Relaxed structures: P63mc PbI2(0001) [4H polytype] on P63/mmc BN(0001)

4 cells of PbI2(0001) on 13 of BN(0001), with [1-210] along [7-5-20]; the film is strained by −1.3% and −1.3% in the plane and +1.3% along its normal. The learned potential PET-MAD placed the film on the substrate, for up to three pairs of terminations. DFT then relaxed up to 6 Å on each side of the interface, with the rest of the substrate held and the rest of the film rigid, and the same atoms of each slab alone.

The interface (78 B, 32 I, 78 N and 16 Pb atoms), relaxed in r2SCAN+rVV10:
204
Lattice="-2.5023 8.6682 0 -6.2557 -6.5011 0 0 0 60.48" pbc="T T F"
B -6.239 -5.056 7.496
N -6.239 -3.612 7.496
N -3.737 -3.611 7.496
B -4.988 -2.889 7.496
N -7.49 -1.444 7.496
N -4.988 -1.444 7.496
N -2.486 -1.444 7.496
B -6.239 -0.722 7.496
B -3.737 -0.722 7.496
B -1.234 -0.722 7.496
N -6.239 0.723 7.496
N -3.737 0.723 7.496
N -1.235 0.723 7.496
B -7.49 1.445 7.496
B -4.988 1.445 7.496
B -2.486 1.445 7.496
N -7.49 2.89 7.496
N -4.988 2.89 7.496
N -2.486 2.89 7.496
B -6.239 3.612 7.496
B -3.737 3.612 7.496
B -1.235 3.612 7.496
N -3.737 5.057 7.496
B -4.988 5.779 7.496
B -2.486 5.779 7.496
N -2.486 7.224 7.496
N -6.266 -5.066 10.819
B -6.265 -3.621 10.819
B -3.763 -3.621 10.819
N -5.014 -2.898 10.819
B -7.516 -1.454 10.819
B -5.014 -1.454 10.819
B -2.512 -1.454 10.819
N -6.266 -0.732 10.819
N -3.763 -0.732 10.819
N -1.261 -0.732 10.819
B -6.265 0.713 10.819
B -3.763 0.713 10.819
B -1.261 0.713 10.819
N -7.517 1.436 10.819
N -5.014 1.436 10.819
N -2.512 1.436 10.819
B -7.516 2.88 10.819
B -5.014 2.88 10.819
B -2.512 2.88 10.819
N -6.266 3.603 10.819
N -3.763 3.603 10.819
N -1.261 3.603 10.819
B -3.763 5.047 10.819
N -5.014 5.77 10.819
N -2.512 5.77 10.819
B -2.512 7.214 10.819
B -6.256 -5.056 14.188
N -6.256 -3.612 14.188
N -3.753 -3.612 14.188
B -5.005 -2.889 14.188
N -7.507 -1.445 14.188
N -5.005 -1.445 14.188
N -2.502 -1.445 14.188
B -6.256 -0.722 14.188
B -3.753 -0.722 14.188
B -1.251 -0.722 14.188
N -6.256 0.722 14.188
N -3.753 0.722 14.188
N -1.251 0.722 14.188
B -7.507 1.445 14.188
B -5.005 1.445 14.188
B -2.502 1.445 14.188
N -7.507 2.889 14.188
N -5.005 2.889 14.188
N -2.502 2.889 14.188
B -6.256 3.612 14.188
B -3.753 3.612 14.188
B -1.251 3.612 14.188
N -3.753 5.056 14.188
B -5.005 5.779 14.188
B -2.502 5.779 14.188
N -2.502 7.223 14.188
N -6.256 -5.056 17.423
B -6.256 -3.612 17.423
B -3.753 -3.612 17.423
N -5.005 -2.889 17.423
B -7.507 -1.445 17.423
B -5.005 -1.445 17.423
B -2.502 -1.445 17.423
N -6.256 -0.722 17.423
N -3.753 -0.722 17.423
N -1.251 -0.722 17.423
B -6.256 0.722 17.423
B -3.753 0.722 17.423
B -1.251 0.722 17.423
N -7.507 1.445 17.423
N -5.005 1.445 17.423
N -2.502 1.445 17.423
B -7.507 2.889 17.423
B -5.005 2.889 17.423
B -2.502 2.889 17.423
N -6.256 3.612 17.423
N -3.753 3.612 17.423
N -1.251 3.612 17.423
B -3.753 5.056 17.423
N -5.005 5.779 17.423
N -2.502 5.779 17.423
B -2.502 7.223 17.423
B -6.245 -5.042 20.769
N -6.245 -3.598 20.769
N -3.743 -3.598 20.769
B -4.994 -2.875 20.768
N -7.496 -1.431 20.769
N -4.994 -1.431 20.769
N -2.492 -1.431 20.769
B -6.245 -0.708 20.768
B -3.743 -0.708 20.769
B -1.241 -0.708 20.768
N -6.245 0.736 20.769
N -3.743 0.736 20.769
N -1.241 0.736 20.769
B -7.496 1.459 20.769
B -4.994 1.459 20.768
B -2.492 1.458 20.768
N -7.496 2.904 20.769
N -4.994 2.904 20.769
N -2.492 2.903 20.769
B -6.245 3.626 20.769
B -3.743 3.626 20.769
B -1.241 3.626 20.769
N -3.743 5.07 20.769
B -4.994 5.793 20.768
B -2.492 5.793 20.769
N -2.492 7.237 20.769
N -6.25 -5.027 24.089
B -6.25 -3.582 24.09
B -3.748 -3.582 24.095
N -4.999 -2.859 24.098
B -7.501 -1.415 24.093
B -4.998 -1.415 24.09
B -2.497 -1.415 24.089
N -6.25 -0.692 24.103
N -3.748 -0.692 24.071
N -1.245 -0.693 24.099
B -6.25 0.753 24.095
B -3.747 0.752 24.089
B -1.245 0.752 24.096
N -7.501 1.475 24.084
N -4.998 1.475 24.1
N -2.496 1.475 24.1
B -7.501 2.919 24.086
B -4.998 2.919 24.091
B -2.496 2.92 24.09
N -6.25 3.642 24.09
N -3.747 3.642 24.086
N -1.245 3.642 24.086
B -3.748 5.087 24.092
N -4.999 5.809 24.1
N -2.496 5.809 24.092
B -2.496 7.253 24.091
I -6.784 -3.791 27.659
I -3.649 -0.531 27.655
I -8.021 0.541 27.661
I -4.901 3.81 27.657
Pb -4.28 -3.059 29.566
Pb -1.146 0.183 29.568
Pb -5.522 1.278 29.568
Pb -2.398 4.522 29.572
I -6.15 -1.247 31.477
I -3.015 1.99 31.478
I -7.402 3.082 31.474
I -4.28 6.325 31.477
I -6.767 -3.776 34.813
I -3.639 -0.526 34.813
I -8.018 0.558 34.813
I -4.89 3.808 34.813
Pb -6.142 -1.248 36.727
Pb -3.014 2.002 36.727
Pb -7.393 3.086 36.727
Pb -4.265 6.336 36.727
I -4.263 -3.055 38.642
I -1.136 0.195 38.642
I -5.515 1.279 38.642
I -2.387 4.53 38.642
I -6.765 -3.777 41.965
I -3.637 -0.527 41.965
I -8.016 0.557 41.965
I -4.888 3.807 41.965
Pb -4.265 -3.055 43.878
Pb -1.137 0.196 43.878
Pb -5.516 1.279 43.878
Pb -2.388 4.53 43.878
I -6.14 -1.25 45.792
I -3.012 2 45.792
I -7.391 3.084 45.792
I -4.263 6.335 45.792
I -6.767 -3.782 49.13
I -3.639 -0.532 49.13
I -8.018 0.552 49.13
I -4.89 3.803 49.13
Pb -6.141 -1.252 51.041
Pb -3.013 1.998 51.041
Pb -7.392 3.082 51.041
Pb -4.264 6.332 51.041
I -4.263 -3.06 52.957
I -1.135 0.19 52.957
I -5.514 1.274 52.957
I -2.387 4.524 52.957

The strained slab of P63mc PbI2(0001) [4H polytype] alone (32 I and 16 Pb atoms), relaxed in r2SCAN+rVV10:
48
Lattice="-2.5023 8.6682 0 -6.2557 -6.5011 0 0 0 38.4" pbc="T T F"
I -6.757 -3.765 6.541
I -3.632 -0.516 6.543
I -8.008 0.567 6.545
I -4.885 3.819 6.547
Pb -4.259 -3.039 8.463
Pb -1.128 0.211 8.461
Pb -5.507 1.295 8.463
Pb -2.379 4.542 8.46
I -6.136 -1.236 10.371
I -3.003 2.014 10.372
I -7.386 3.098 10.374
I -4.255 6.347 10.372
I -6.753 -3.762 13.715
I -3.625 -0.511 13.715
I -8.004 0.572 13.715
I -4.877 3.823 13.715
Pb -6.128 -1.233 15.629
Pb -3 2.017 15.629
Pb -7.379 3.101 15.629
Pb -4.251 6.351 15.629
I -4.25 -3.04 17.544
I -1.122 0.21 17.544
I -5.501 1.294 17.544
I -2.373 4.544 17.544
I -6.751 -3.763 20.867
I -3.624 -0.512 20.867
I -8.002 0.571 20.867
I -4.875 3.822 20.867
Pb -4.251 -3.04 22.78
Pb -1.123 0.21 22.78
Pb -5.502 1.294 22.78
Pb -2.374 4.544 22.78
I -6.126 -1.235 24.694
I -2.998 2.015 24.694
I -7.377 3.099 24.694
I -4.249 6.349 24.694
I -6.753 -3.767 28.032
I -3.625 -0.517 28.032
I -8.004 0.567 28.032
I -4.876 3.817 28.032
Pb -6.127 -1.238 29.942
Pb -2.999 2.013 29.942
Pb -7.378 3.096 29.942
Pb -4.25 6.347 29.942
I -4.25 -3.045 31.859
I -1.122 0.205 31.859
I -5.501 1.289 31.859
I -2.373 4.539 31.859
